Relaxed structures from a DFT study of these cases, among others:
- the (100) surface of CuAl2 (I4/mcm)
- the (301) surface of CuAl2 (I4/mcm)
- the (112) surface of CuAl2 (I4/mcm)
- the (111) surface of CuAl2 (I4/mcm)
- the (310) surface of CuAl2 (I4/mcm)
- the (211) surface of CuAl2 (I4/mcm)
- the (110) surface of CuAl2 (I4/mcm)
- the (001) surface of CuAl2 (I4/mcm)

They can include metastable forms and reference structures, such as a clean host or a free molecule. Learned potentials proposed many of the starting structures, and made any amorphous part.

A slab (14 Al and 6 Cu atoms), relaxed in rev-vdW-DF2 with the first 4 atoms held:
20
Lattice="4.8704 0 0 -2.4352 4.2739 0 0 0 26" pbc="T T F"
Al 2.435 2.137 11.627
Cu 1.218 0 12.411
Cu 3.653 0 12.411
Al 0 2.137 13.195
Al 2.436 0.766 6
Al 2.438 3.516 6
Al 0.001 2.141 7.332
Cu 1.219 0.004 8.176
Cu 3.654 0.004 8.174
Al 2.436 2.141 8.909
Al 0 0.789 10.291
Al 0.001 3.488 10.29
Al 2.435 0.788 14.531
Al 2.435 3.487 14.531
Al -0.001 2.137 15.913
Cu 1.217 0 16.647
Cu 3.652 0 16.646
Al 2.435 2.137 17.489
Al -0.002 0.763 18.822
Al 0 3.513 18.822

A slab (14 Al and 8 Cu atoms), relaxed in rev-vdW-DF2 with the first 4 atoms held:
22
Lattice="4.8704 0 0 -2.4352 4.2739 0 0 0 28" pbc="T T F"
Al 2.435 2.137 11.842
Al 0 0.784 13.195
Al 0 3.49 13.195
Al 2.435 2.137 14.548
Al 2.433 2.14 6.307
Cu 1.215 0.004 6.842
Cu 3.65 0.003 6.842
Al -0.003 2.14 7.516
Al 2.433 0.769 8.956
Al 2.433 3.507 8.955
Al -0.001 2.137 10.248
Cu 1.216 0 11.077
Cu 1.216 4.273 11.077
Cu -1.219 4.273 15.313
Cu 1.216 4.272 15.313
Al -0.001 2.136 16.142
Al 2.433 0.765 17.435
Al 2.433 3.503 17.434
Al -0.003 2.131 18.874
Cu -1.221 4.267 19.547
Cu 1.214 4.267 19.549
Al 2.433 2.13 20.083

A slab (12 Al and 8 Cu atoms), relaxed in rev-vdW-DF2 with the first 4 atoms held:
20
Lattice="4.8704 0 0 -2.4352 4.2739 0 0 0 26" pbc="T T F"
Al 2.435 2.137 11.058
Al 0 0.784 12.411
Al 0 3.49 12.411
Al 2.435 2.137 13.764
Cu -1.206 4.253 6.131
Cu 1.228 4.272 6.131
Al 0.028 2.125 6.633
Al 2.439 0.797 8.169
Al 2.438 3.475 8.174
Al 0 2.136 9.425
Cu 1.218 0 10.285
Cu 3.653 0 10.285
Cu 1.217 0 14.537
Cu 3.651 0 14.537
Al -0.001 2.136 15.397
Al 2.431 3.472 16.644
Al 2.431 0.794 16.656
Al -0.031 2.109 18.188
Cu 1.204 4.236 18.69
Cu -1.229 4.256 18.691

A slab (16 Al and 6 Cu atoms), relaxed in rev-vdW-DF2 with the first 4 atoms held:
22
Lattice="4.8704 0 0 -2.4352 4.2739 0 0 0 29" pbc="T T F"
Al 0 2.137 12.98
Cu 1.218 0 13.764
Cu 3.653 0 13.764
Al 2.435 2.137 14.548
Al 2.462 2.158 6.209
Al 0.013 0.733 7.224
Al 0.014 3.562 7.217
Al 2.436 2.133 8.902
Cu -1.213 4.27 9.464
Cu 1.221 4.272 9.465
Al 0.004 2.134 10.264
Al 2.438 0.778 11.625
Al 2.438 3.493 11.625
Al 0 0.786 15.901
Al 0.001 3.5 15.903
Al 2.436 2.145 17.264
Cu 1.218 0.009 18.063
Cu 3.654 0.009 18.063
Al 0.001 2.145 18.625
Al 2.438 0.75 20.304
Al 2.438 3.579 20.309
Al 0.007 2.18 21.318

A slab (14 Al and 8 Cu atoms), relaxed in rev-vdW-DF2 with the first 6 atoms held:
22
Lattice="4.919 0 0 -3.7134 4.7689 0 0 0 27" pbc="T T F"
Al 0.295 1.442 11.341
Cu 0.216 3.999 11.689
Al -2.243 3.296 12.036
Al 2.676 0.871 13.237
Cu 0.216 0.168 13.585
Al 0.138 2.725 13.933
Cu 1.375 1.14 6.143
Al 1.447 3.732 6.473
Al -0.932 4.329 7.524
Cu 2.694 2.112 7.94
Al 0.196 1.435 8.27
Al 1.48 3.767 9.469
Cu -0.998 3.068 9.816
Al 2.641 0.842 10.132
Al -2.208 3.325 15.142
Cu 1.431 1.099 15.458
Al 3.873 0.4 15.805
Al 0.237 2.732 17.004
Cu 2.659 2.055 17.334
Al -2.348 4.607 17.749
Al 3.905 0.436 18.801
Cu -0.942 3.028 19.132

A slab (14 Al and 6 Cu atoms), relaxed in rev-vdW-DF2 with the first 6 atoms held:
20
Lattice="4.919 0 0 -3.7134 4.7689 0 0 0 26" pbc="T T F"
Al 0.295 1.442 10.993
Cu 0.216 3.999 11.341
Al -2.243 3.296 11.689
Al 2.676 0.871 12.889
Cu 0.216 0.168 13.237
Al 0.138 2.725 13.585
Al 1.247 3.811 6.427
Al -1.174 4.423 7.184
Cu 2.63 2.122 7.564
Al 0.22 1.464 7.853
Al 1.498 3.821 9.2
Cu -0.994 3.072 9.443
Al 2.66 0.851 9.788
Al -2.228 3.316 14.79
Cu 1.427 1.095 15.134
Al 3.855 0.346 15.378
Al 0.214 2.703 16.725
Cu 2.723 2.046 17.013
Al -2.106 4.513 17.394
Al 4.106 0.357 18.151

A slab (14 Al and 7 Cu atoms), relaxed in rev-vdW-DF2 with the first 3 atoms held:
21
Lattice="4.919 0 0 -3.7134 4.7689 0 0 0 26" pbc="T T F"
Al 0.295 1.442 11.689
Cu 0.216 3.999 12.036
Al -2.243 3.296 12.384
Al -1.027 1.394 6.054
Cu 1.411 1.129 6.351
Al 1.431 3.659 6.712
Al -0.971 4.298 7.876
Cu 2.705 2.095 8.273
Al 0.256 1.438 8.616
Al 1.469 3.76 9.789
Cu -0.992 3.068 10.153
Al 2.644 0.846 10.494
Al 2.68 0.872 13.58
Cu 0.21 0.171 13.919
Al 0.142 2.724 14.283
Al -2.229 3.329 15.457
Cu 1.453 1.117 15.801
Al 3.933 0.452 16.197
Al 0.251 2.735 17.362
Cu 2.709 2.134 17.721
Al -1.87 4.562 18.019

A slab (20 Al and 10 Cu atoms), relaxed in rev-vdW-DF2 with the first 6 atoms held:
30
Lattice="4.8704 0 0 0 6.0442 0 0 0 28" pbc="T T F"
Al 2.435 2.065 12.044
Al 0 3.979 12.044
Cu 1.218 0 13.001
Cu 3.653 0 13.001
Al 0 2.065 13.958
Al 2.435 3.979 13.958
Al 2.433 2.04 6.132
Al 0.001 4.003 6.132
Cu 1.215 0 6.998
Cu 3.651 0 6.997
Al 4.869 2.009 7.952
Al 2.434 4.035 7.952
Al 2.434 0.974 9.042
Al 4.869 5.069 9.042
Cu 1.217 3.022 9.998
Cu 3.652 3.022 9.998
Al 0 0.963 10.927
Al 2.435 5.081 10.927
Al 2.435 0.964 15.075
Al 0 5.082 15.075
Cu 1.218 3.023 16.004
Cu 3.653 3.023 16.003
Al 0.001 0.976 16.96
Al 2.435 5.071 16.96
Al 2.435 2.011 18.049
Al 0.001 4.037 18.049
Cu 1.218 0.002 19.005
Cu 3.654 0.002 19.003
Al 4.868 2.042 19.87
Al 2.44 4.006 19.87

A slab (16 Al and 10 Cu atoms), relaxed in rev-vdW-DF2 with the first 6 atoms held:
26
Lattice="4.8704 0 0 0 6.0442 0 0 0 26" pbc="T T F"
Al 2.435 2.065 11.088
Al 0 3.979 11.088
Cu 1.218 0 12.044
Cu 3.653 0 12.044
Al 0 2.065 13.001
Al 2.435 3.979 13.001
Cu 1.218 0 6.273
Cu 3.653 0 6.273
Al 0 2.161 6.888
Al 2.435 3.884 6.889
Al 2.435 1.015 8.166
Al 0 5.03 8.166
Cu 1.218 3.022 9.037
Cu 3.653 3.022 9.037
Al 0 0.992 9.988
Al 2.435 5.052 9.988
Al 2.435 0.993 14.1
Al 0 5.053 14.1
Cu 1.218 3.023 15.052
Cu 3.653 3.023 15.052
Al 0 1.016 15.923
Al 2.435 5.031 15.923
Al 2.435 2.162 17.2
Al 0 3.886 17.199
Cu 1.218 0.002 17.815
Cu 3.653 0.002 17.815

A slab (20 Al and 8 Cu atoms), relaxed in rev-vdW-DF2 with the first 4 atoms held:
28
Lattice="4.8704 0 0 0 6.0442 0 0 0 27" pbc="T T F"
Al 0 0.957 12.044
Al 2.435 5.088 12.044
Al 2.435 2.065 13.153
Al 0 3.979 13.153
Al 0.001 1.15 6.185
Al 2.436 4.893 6.186
Al 2.436 2.052 7.019
Al 0.001 3.992 7.02
Cu 1.219 0.001 8.152
Cu 3.654 0 8.152
Al 0.001 2.072 9.013
Al 2.436 3.973 9.013
Al 2.436 0.972 10.16
Al 0.001 5.072 10.16
Cu 1.218 3.022 11.076
Cu 3.653 3.022 11.076
Cu 1.218 0 14.121
Cu 3.653 0 14.121
Al 0 2.05 15.037
Al 2.435 3.995 15.037
Al 2.435 0.953 16.183
Al 0 5.095 16.184
Cu 1.218 3.024 17.045
Cu 3.653 3.024 17.045
Al 0 0.973 18.178
Al 2.435 5.077 18.177
Al 2.435 1.874 19.012
Al 0 4.176 19.01

A slab (24 Al and 10 Cu atoms), relaxed in rev-vdW-DF2 with the first 10 atoms held:
34
Lattice="6.0442 0 0 0 6.0442 0 0 0 26" pbc="T T F"
Al 3.979 0.957 10.87
Al 0.957 2.065 10.87
Al 5.088 3.979 10.87
Al 2.065 5.088 10.87
Cu 0 0 12.088
Cu 3.022 3.022 12.088
Al 2.065 0.957 13.306
Al 5.088 2.065 13.306
Al 0.957 3.979 13.306
Al 3.979 5.088 13.306
Al 3.95 0.928 6.207
Al 0.926 2.094 6.208
Al 5.117 3.948 6.208
Al 2.096 5.119 6.209
Cu 3.021 3.022 7.177
Cu -0.001 6.043 7.178
Al 2.072 0.951 8.489
Al 5.093 2.071 8.49
Al 0.95 3.973 8.489
Al 3.973 5.094 8.489
Cu 0 0 9.662
Cu 3.022 3.022 9.662
Cu 0 0 14.514
Cu 3.022 3.022 14.514
Al 3.973 0.951 15.686
Al 0.951 2.071 15.686
Al 5.093 3.973 15.687
Al 2.071 5.094 15.687
Cu 0.001 0 16.999
Cu 3.022 3.023 16.998
Al 2.095 0.929 17.969
Al 5.116 2.094 17.969
Al 0.926 3.947 17.967
Al 3.949 5.119 17.968

A slab (20 Al and 12 Cu atoms), relaxed in rev-vdW-DF2 with the first 8 atoms held:
32
Lattice="6.0442 0 0 0 6.0442 0 0 0 26" pbc="T T F"
Cu 0 0 10.87
Cu 3.022 3.022 10.87
Al 3.979 0.957 12.088
Al 0.957 2.065 12.088
Al 5.088 3.979 12.088
Al 2.065 5.088 12.088
Cu 0 0 13.306
Cu 3.022 3.022 13.306
Cu 6.042 0.001 6.041
Cu 3.024 3.021 6.041
Al 0.984 2.039 7.15
Al 2.038 5.06 7.149
Al 4.004 0.982 7.152
Al 5.062 4.005 7.151
Cu 0 0.001 8.46
Cu 3.023 3.022 8.46
Al 2.067 0.955 9.626
Al 5.089 2.067 9.626
Al 0.956 3.978 9.626
Al 3.977 5.089 9.626
Al 2.067 0.955 14.55
Al 5.089 2.067 14.55
Al 0.955 3.978 14.55
Al 3.978 5.089 14.55
Cu 0 0.001 15.716
Cu 3.023 3.022 15.716
Al 4.005 0.983 17.025
Al 0.983 2.04 17.025
Al 5.061 4.006 17.026
Al 2.039 5.061 17.025
Cu 0 0.001 18.135
Cu 3.022 3.022 18.135

A slab (22 Al and 12 Cu atoms), relaxed in rev-vdW-DF2 with the first 6 atoms held:
34
Lattice="4.919 0 0 -1.3022 7.6523 0 0 0 27" pbc="T T F"
Cu 0.313 5.229 12.125
Al 2.742 1.725 12.342
Al -0.941 7.423 12.657
Al 2.772 4.792 12.776
Al 0.391 2.837 13.09
Cu 1.518 6.985 13.307
Al 1.392 6.734 6.133
Cu 2.312 4.355 6.474
Cu -0.962 5.96 7.351
Al 1.541 2.298 7.554
Al 4.123 0.601 7.844
Al 4.023 3.533 8.215
Al 1.492 5.471 8.448
Cu 1.613 0.005 8.536
Cu 2.832 1.739 9.75
Al -0.982 5.92 9.989
Al 0.358 1.269 10.4
Al 1.569 3.799 10.428
Al 1.586 7.047 10.754
Cu 4.034 3.483 10.926
Cu 4.019 1.079 14.506
Al 0.245 5.167 14.678
Al 1.564 0.763 15.005
Al 2.775 3.293 15.033
Al 2.813 6.294 15.444
Cu 0.302 2.824 15.683
Cu 1.52 4.557 16.897
Al 0.339 6.744 16.985
Al 4.029 1.029 17.217
Al 3.93 3.961 17.588
Al 1.593 2.264 17.878
Cu 2.792 6.254 18.082
Cu 0.82 0.207 18.959
Al 0.439 5.482 19.3

A slab (20 Al and 12 Cu atoms), relaxed in rev-vdW-DF2 with the first 6 atoms held:
32
Lattice="4.919 0 0 -1.3022 7.6523 0 0 0 26" pbc="T T F"
Cu 0.313 5.229 11.909
Al 2.742 1.725 12.125
Al -0.941 7.423 12.44
Al 2.772 4.792 12.559
Al 0.391 2.837 12.874
Cu 1.518 6.985 13.09
Cu 2.685 3.974 6.291
Cu 3.819 5.877 7.31
Al 1.471 2.237 7.394
Al 1.363 5.472 7.739
Al 4.036 0.432 7.814
Al 4.159 3.502 8.186
Cu 0.248 7.627 8.36
Cu 2.789 1.738 9.572
Al -0.994 5.919 9.836
Al 1.556 3.95 10.023
Al 0.349 1.335 10.234
Al 1.561 7.001 10.509
Cu 4.005 3.501 10.735
Cu 4.048 1.061 14.264
Al 0.27 5.213 14.49
Al 2.784 3.227 14.765
Al 1.577 0.612 14.976
Al 2.826 6.297 15.164
Cu 0.344 2.824 15.427
Cu 1.583 4.588 16.639
Al 3.893 1.061 16.813
Al 4.016 4.131 17.184
Al 0.469 6.744 17.262
Al 1.661 2.326 17.607
Cu 2.931 6.338 17.691
Cu 0.447 0.589 18.709

A slab (24 Al and 12 Cu atoms), relaxed in rev-vdW-DF2 with the first 8 atoms held:
36
Lattice="4.919 0 0 -1.3022 7.6523 0 0 0 26" pbc="T T F"
Al 1.567 3.912 11.258
Al 0.361 1.282 11.377
Al 1.597 6.979 11.692
Cu 4.026 3.474 11.909
Cu 0.313 5.229 13.09
Al 2.742 1.725 13.307
Al -0.941 7.423 13.622
Al 2.772 4.792 13.741
Cu 1.441 2.351 6.144
Al 2.51 6.567 6.464
Al 3.943 1.867 6.614
Al 0.351 4.513 6.674
Al 1.405 0.047 6.881
Cu 2.789 4.114 7.137
Cu -0.915 5.849 8.386
Al 1.528 2.383 8.647
Al 4.065 0.425 8.939
Al 1.557 5.448 9.079
Al 4.069 3.477 9.325
Cu 0.292 7.635 9.524
Cu 2.816 1.714 10.745
Al -0.961 5.878 10.953
Al 0.381 2.826 14.046
Cu 1.523 6.99 14.254
Cu 4.047 1.07 15.475
Al 0.271 5.227 15.673
Al 2.781 3.256 15.92
Al 1.576 0.627 16.06
Al 2.812 6.321 16.352
Cu 0.335 2.855 16.613
Cu 1.55 4.59 17.861
Al 4.236 1.006 18.118
Al 3.989 4.191 18.325
Al 0.397 6.839 18.385
Al 1.829 2.138 18.536
Cu 2.899 6.354 18.854

A slab (24 Al and 10 Cu atoms), relaxed in rev-vdW-DF2 with the first 8 atoms held:
34
Lattice="4.919 0 0 -1.3022 7.6523 0 0 0 26" pbc="T T F"
Al 1.567 3.912 11.042
Al 0.361 1.282 11.16
Al 1.597 6.979 11.475
Cu 4.026 3.474 11.692
Cu 0.313 5.229 12.874
Al 2.742 1.725 13.09
Al -0.941 7.423 13.405
Al 2.772 4.792 13.524
Al 2.561 6.588 6.242
Al 0.43 4.388 6.503
Al 4.181 1.856 6.579
Al 1.451 0.043 6.7
Cu 2.863 4.046 6.865
Al 1.62 2.313 8.245
Cu -0.879 5.82 8.171
Al 4.079 0.331 8.803
Al 1.592 5.417 8.841
Al 4.138 3.457 9.099
Cu 0.304 7.609 9.348
Cu 2.806 1.737 10.49
Al -0.968 5.864 10.741
Al 0.388 2.84 13.825
Cu 1.534 6.967 14.075
Cu 4.035 1.095 15.218
Al 0.201 5.247 15.466
Al 2.748 3.287 15.724
Al 1.563 0.72 15.763
Al 2.719 6.391 16.32
Cu 0.3 2.883 16.395
Cu 1.477 4.658 17.7
Al 4.191 1.008 17.865
Al 0.158 6.848 17.987
Al 3.91 4.316 18.062
Al 1.778 2.116 18.323

A slab (26 Al and 12 Cu atoms), relaxed in rev-vdW-DF2 with the first 6 atoms held:
38
Lattice="4.919 0 0 -1.3022 7.6523 0 0 0 28" pbc="T T F"
Cu 2.821 1.719 12.559
Al -0.971 5.867 12.776
Al 1.567 3.912 13.09
Al 0.361 1.282 13.209
Al 1.597 6.979 13.524
Cu 4.026 3.474 13.741
Al -0.273 5.804 6.185
Al 2.705 0.53 6.294
Al 2.209 4.344 6.377
Cu 0.249 0.462 6.68
Cu 1.569 2.309 7.763
Al 2.671 6.481 8.177
Al 4.042 1.929 8.404
Al 0.352 4.441 8.492
Al 0.287 7.625 8.837
Cu 2.797 4.066 9.004
Cu -0.888 5.832 10.23
Al 1.531 2.34 10.397
Al 4.082 0.427 10.702
Al 1.578 5.436 10.857
Al 4.095 3.443 11.153
Cu 0.315 7.617 11.389
Cu 0.311 5.229 14.911
Al 2.752 1.751 15.146
Al -0.951 7.41 15.443
Al 2.765 4.766 15.598
Al 0.398 2.854 15.903
Cu 1.515 7.014 16.069
Cu 4.05 1.128 17.296
Al 0.34 5.221 17.462
Al 1.577 0.752 17.808
Al 2.806 3.264 17.896
Al 2.875 6.365 18.122
Cu 0.36 2.885 18.538
Cu 1.681 4.733 19.619
Al 4.639 0.85 19.923
Al -0.776 4.665 20.005
Al 0.901 7.042 20.115

A slab (26 Al and 14 Cu atoms), relaxed in rev-vdW-DF2 with the first 6 atoms held:
40
Lattice="4.919 0 0 0 8.5478 0 0 0 26" pbc="T T F"
Al 3.575 2.137 11.678
Cu 2.292 0 12.348
Cu 2.292 4.274 12.348
Al 4.751 5.058 12.348
Al 4.751 7.764 12.348
Al 1.008 2.137 13.017
Al 3.47 0.75 6.045
Al 3.471 3.524 6.045
Cu 1.085 4.286 6.039
Cu 1.085 8.535 6.039
Al 4.884 6.411 6.686
Al 1.046 2.137 7.316
Al 2.263 5.076 8.143
Al 2.263 7.745 8.143
Cu 4.721 0 8.154
Cu 4.722 4.273 8.154
Al 3.41 2.137 8.773
Al 4.771 6.411 9.578
Al 1.044 0.785 10.235
Al 1.044 3.488 10.236
Cu 3.494 0.009 10.251
Cu 3.494 4.265 10.251
Al 2.205 6.411 10.908
Al 2.379 6.411 13.787
Cu 1.089 0.009 14.444
Cu 1.089 4.265 14.444
Al 3.54 0.785 14.459
Al 3.54 3.489 14.46
Al 4.731 6.411 15.117
Al 1.175 2.137 15.922
Cu 4.782 0.001 16.541
Cu 4.782 4.274 16.541
Al 2.322 5.077 16.552
Al 2.322 7.746 16.552
Al 3.539 2.137 17.38
Al 4.619 6.411 18.008
Al 1.114 0.749 18.65
Al 1.114 3.524 18.649
Cu 3.5 4.287 18.656
Cu 3.5 8.535 18.656

A slab (26 Al and 12 Cu atoms), relaxed in rev-vdW-DF2 with the first 10 atoms held:
38
Lattice="4.919 0 0 0 8.5478 0 0 0 27" pbc="T T F"
Cu 3.497 0 11.678
Al 1.038 0.784 11.678
Al 1.038 3.49 11.678
Cu 3.497 4.274 11.678
Al 2.213 6.411 12.347
Al 3.575 2.137 13.124
Cu 2.292 0 13.794
Cu 2.292 4.274 13.794
Al 4.751 5.058 13.794
Al 4.751 7.764 13.794
Al 0.571 2.137 6.275
Al 2.239 6.411 7.074
Cu 1.007 0.023 7.43
Cu 1.007 4.251 7.43
Al 3.399 0.724 7.454
Al 3.399 3.551 7.455
Al 4.642 6.411 8.07
Al 1.118 2.137 9.014
Cu 4.711 4.287 9.578
Al 2.233 5.046 9.594
Al 2.233 7.776 9.594
Cu 4.711 8.535 9.577
Al 3.453 2.137 10.242
Al 4.768 6.411 11.005
Al 1.021 2.137 14.466
Al 2.336 6.411 15.229
Cu 1.077 0.013 15.894
Al 3.556 0.772 15.877
Al 3.556 3.502 15.877
Cu 1.077 4.261 15.894
Al 4.67 6.411 16.457
Al 1.145 2.137 17.401
Cu 4.781 4.297 18.041
Al 2.389 4.996 18.017
Al 2.389 7.825 18.017
Cu 4.781 8.525 18.041
Al 3.549 2.137 18.397
Al 0.299 6.411 19.197

A slab (28 Al and 14 Cu atoms), relaxed in rev-vdW-DF2 with the first 6 atoms held:
42
Lattice="4.919 0 0 0 8.5478 0 0 0 28" pbc="T T F"
Al 4.781 6.411 12.347
Cu 3.497 0 13.017
Al 1.038 0.784 13.017
Al 1.038 3.49 13.017
Cu 3.497 4.274 13.017
Al 2.213 6.411 13.687
Al 3.465 2.138 6.304
Cu 2.241 0.026 6.727
Cu 2.24 4.249 6.727
Al 4.642 4.987 6.694
Al 4.643 7.841 6.691
Al 0.933 2.137 7.319
Al 2.266 6.412 8.021
Cu 0.986 4.288 8.823
Cu 0.987 8.534 8.823
Al 3.434 0.776 8.871
Al 3.433 3.499 8.872
Al 4.602 6.411 9.477
Al 1.052 2.137 10.227
Cu 4.709 4.283 10.936
Al 2.247 5.065 10.908
Al 2.247 7.757 10.907
Cu 4.709 8.54 10.936
Al 3.414 2.137 11.564
Al 3.58 2.137 14.47
Cu 2.285 4.282 15.099
Al 4.747 5.065 15.127
Al 4.747 7.757 15.127
Cu 2.285 8.539 15.099
Al 1.024 2.137 15.808
Al 2.392 6.41 16.558
Al 3.56 0.775 17.163
Al 3.561 3.497 17.162
Cu 1.089 4.287 17.212
Cu 1.089 8.533 17.212
Al 4.728 6.41 18.013
Al 1.142 2.136 18.715
Cu 4.753 0.025 19.307
Cu 4.754 4.247 19.307
Al 2.352 4.982 19.342
Al 2.352 7.835 19.341
Al 3.528 2.136 19.73

A slab (28 Al and 14 Cu atoms), relaxed in rev-vdW-DF2 with the first 6 atoms held:
42
Lattice="4.8704 0 0 -2.4352 9.5567 0 0 0 26" pbc="T T F"
Al 2.435 4.077 11.734
Al 2.435 7.295 11.83
Cu 1.218 0 12.085
Cu 3.653 0 12.085
Al 0 2.262 12.339
Al 0 5.479 12.435
Al 2.439 2.761 6.095
Al 2.43 5.527 6.113
Cu -1.23 7.713 6.428
Cu 1.224 7.715 6.428
Al -0.002 0.335 6.738
Al 0.003 3.633 6.704
Al -0.002 6.057 7.881
Al -0.003 9.276 7.975
Cu 1.22 1.951 8.275
Cu 3.651 1.95 8.276
Al 2.435 4.201 8.565
Al 2.434 7.383 8.659
Al 0 0.288 9.815
Al 0 3.497 9.92
Cu -1.215 5.739 10.178
Cu 1.214 5.739 10.178
Al 0 8.006 10.397
Al 2.435 1.67 10.534
Al 0.001 7.887 13.635
Al 2.435 1.551 13.772
Cu 1.221 3.818 13.991
Cu 3.65 3.818 13.991
Al 2.435 6.06 14.249
Al 2.435 9.269 14.354
Al 0.001 2.174 15.51
Al 0.001 5.356 15.604
Cu -1.215 7.607 15.893
Cu 1.217 7.606 15.895
Al 2.439 0.282 16.194
Al 2.437 3.5 16.288
Al 2.437 9.222 17.432
Al 2.437 5.925 17.465
Cu 1.211 1.843 17.741
Cu 3.665 1.843 17.741
Al 0.003 4.03 18.056
Al 0.001 6.797 18.074

A slab (28 Al and 16 Cu atoms), relaxed in rev-vdW-DF2 with the first 12 atoms held:
44
Lattice="4.8704 0 0 -2.4352 9.5567 0 0 0 27" pbc="T T F"
Al 0 0.255 11.383
Al 0 3.472 11.479
Cu -1.218 5.734 11.734
Cu 1.218 5.734 11.734
Al 0 7.996 11.988
Al 2.435 1.657 12.085
Al 2.435 4.077 13.295
Al 2.435 7.295 13.391
Cu 1.218 0 13.645
Cu 3.653 0 13.645
Al 0 2.262 13.9
Al 0 5.479 13.996
Cu 1.214 4.104 6.221
Cu 3.654 4.104 6.221
Al -0.002 6.264 6.418
Al -0.003 9.366 6.6
Al 2.435 2.295 7.472
Al 2.434 5.624 7.728
Cu -1.228 7.769 8.028
Cu 1.224 7.768 8.028
Al -0.002 0.442 8.098
Al -0.001 3.56 8.322
Al -0.001 6.032 9.476
Al -0.001 9.269 9.654
Cu 1.221 1.934 9.813
Cu 3.648 1.934 9.813
Al 2.435 4.194 10.038
Al 2.435 7.403 10.233
Al 0 7.888 15.146
Al 2.436 1.54 15.342
Cu 1.222 3.8 15.566
Cu 3.649 3.8 15.567
Al 2.436 6.021 15.726
Al 2.436 9.259 15.904
Al 0.001 2.175 17.058
Al 0.001 5.292 17.281
Cu -1.208 7.522 17.351
Cu 1.21 7.523 17.351
Al 2.436 0.11 17.651
Al 2.435 3.439 17.909
Al 2.438 5.926 18.78
Al 2.436 9.026 18.961
Cu 1.216 1.629 19.16
Cu 3.655 1.629 19.158

A slab (28 Al and 12 Cu atoms), relaxed in rev-vdW-DF2 with the first 12 atoms held:
40
Lattice="4.8704 0 0 -2.4352 9.5567 0 0 0 26" pbc="T T F"
Al 0 0.255 11.129
Al 0 3.472 11.225
Cu -1.218 5.734 11.479
Cu 1.218 5.734 11.479
Al 0 7.996 11.734
Al 2.435 1.657 11.83
Al 2.435 4.077 13.04
Al 2.435 7.295 13.136
Cu 1.218 0 13.391
Cu 3.653 0 13.391
Al 0 2.262 13.645
Al 0 5.479 13.741
Al 0.001 5.833 6.444
Al 2.436 0.009 6.582
Al 2.435 2.544 7.357
Al 2.436 5.363 7.352
Cu -1.22 7.677 7.678
Cu 1.22 7.676 7.678
Al 0 0.329 7.973
Al 0 3.611 8.035
Al -0.001 6.03 9.27
Al 0 9.209 9.424
Cu 1.216 1.916 9.579
Cu 3.655 1.916 9.578
Al 2.436 4.18 9.822
Al 2.435 7.374 9.917
Al 2.435 1.554 15.048
Al 0 7.917 14.954
Cu 1.215 3.818 15.292
Cu 3.655 3.818 15.292
Al 2.435 6.081 15.447
Al 2.436 9.261 15.6
Al 0 2.124 16.836
Al 0 5.405 16.897
Cu -1.215 7.614 17.192
Cu 1.215 7.615 17.192
Al 2.435 0.371 17.518
Al 2.435 3.19 17.514
Al 2.434 5.726 18.288
Al 2.435 9.458 18.427

A slab (26 Al and 14 Cu atoms), relaxed in rev-vdW-DF2 with the first 10 atoms held:
40
Lattice="6.0442 0 0 -3.0221 7.906 0 0 0 26" pbc="T T F"
Cu 3.022 6.42 10.654
Al -0.957 4.929 11.073
Al 3.979 2.255 11.166
Cu 0 0.764 11.585
Al 0.957 7.18 12.004
Al 2.065 4.505 12.097
Cu 0 3.015 12.516
Al 2.065 1.524 12.935
Al -2.065 6.756 13.028
Cu 0 5.265 13.447
Cu 0.142 2.866 6.299
Al 4.317 1.357 6.624
Al 2.063 6.659 6.731
Cu 0.097 5.173 7.065
Al 2.187 3.828 7.316
Al 1.021 0.872 7.375
Cu 0.035 7.49 7.888
Al -1.945 6.024 8.297
Al -0.998 3.404 8.44
Cu 2.997 1.882 8.793
Al 5.077 0.425 9.262
Al 0.963 5.661 9.402
Cu 3.004 4.16 9.722
Al 0.957 2.676 10.145
Al 2.052 0.004 10.245
Al 3.992 3.775 13.857
Al 5.088 1.103 13.956
Cu 0.019 7.526 14.379
Al 2.06 6.023 14.699
Al 0.968 3.354 14.84
Cu 3.048 1.898 15.308
Al 0.999 0.377 15.661
Al -1.075 5.661 15.805
Cu 2.988 4.196 16.215
Al -1.02 2.91 16.729
Al 0.837 7.858 16.784
Cu 2.926 6.514 17.035
Al 0.961 5.027 17.372
Al 1.727 2.422 17.477
Cu -0.142 0.913 17.802

A slab (28 Al and 13 Cu atoms), relaxed in rev-vdW-DF2 with the first 9 atoms held:
41
Lattice="6.0442 0 0 -3.0221 7.906 0 0 0 26" pbc="T T F"
Al 2.065 0.005 10.748
Cu 3.022 6.42 11.166
Al -0.957 4.929 11.585
Al 3.979 2.255 11.679
Cu 0 0.764 12.097
Al 0.957 7.18 12.516
Al 2.065 4.505 12.61
Cu 0 3.015 13.028
Al 2.065 1.524 13.447
Al 4.021 4.337 6.335
Al -1.473 6.955 6.259
Cu -0.015 2.941 6.647
Al 4.182 1.464 7.031
Al 2.042 6.614 7.077
Cu -0.001 5.243 7.487
Al 0.997 1.121 7.921
Al 1.981 3.763 7.894
Cu 0.022 7.549 8.311
Al -2.006 6.042 8.881
Al -0.938 3.404 9.023
Cu 3.036 1.899 9.306
Al 5.108 0.437 9.721
Al 0.979 5.657 9.818
Cu 3.006 4.153 10.278
Al 0.993 2.652 10.685
Al -2.031 6.782 13.51
Cu -0.017 5.282 13.916
Al 4 3.776 14.377
Al 5.107 1.093 14.474
Cu 0.014 7.536 14.89
Al 2.083 6.032 15.172
Al 1.014 3.393 15.313
Cu 3.042 1.886 15.884
Al 0.997 0.405 16.274
Al -1.047 5.673 16.3
Cu 3.015 4.193 16.707
Al -0.985 2.827 17.121
Al 4.18 0.069 17.167
Cu 3.002 6.494 17.548
Al 1.545 2.481 17.934
Al 0.992 5.099 17.856
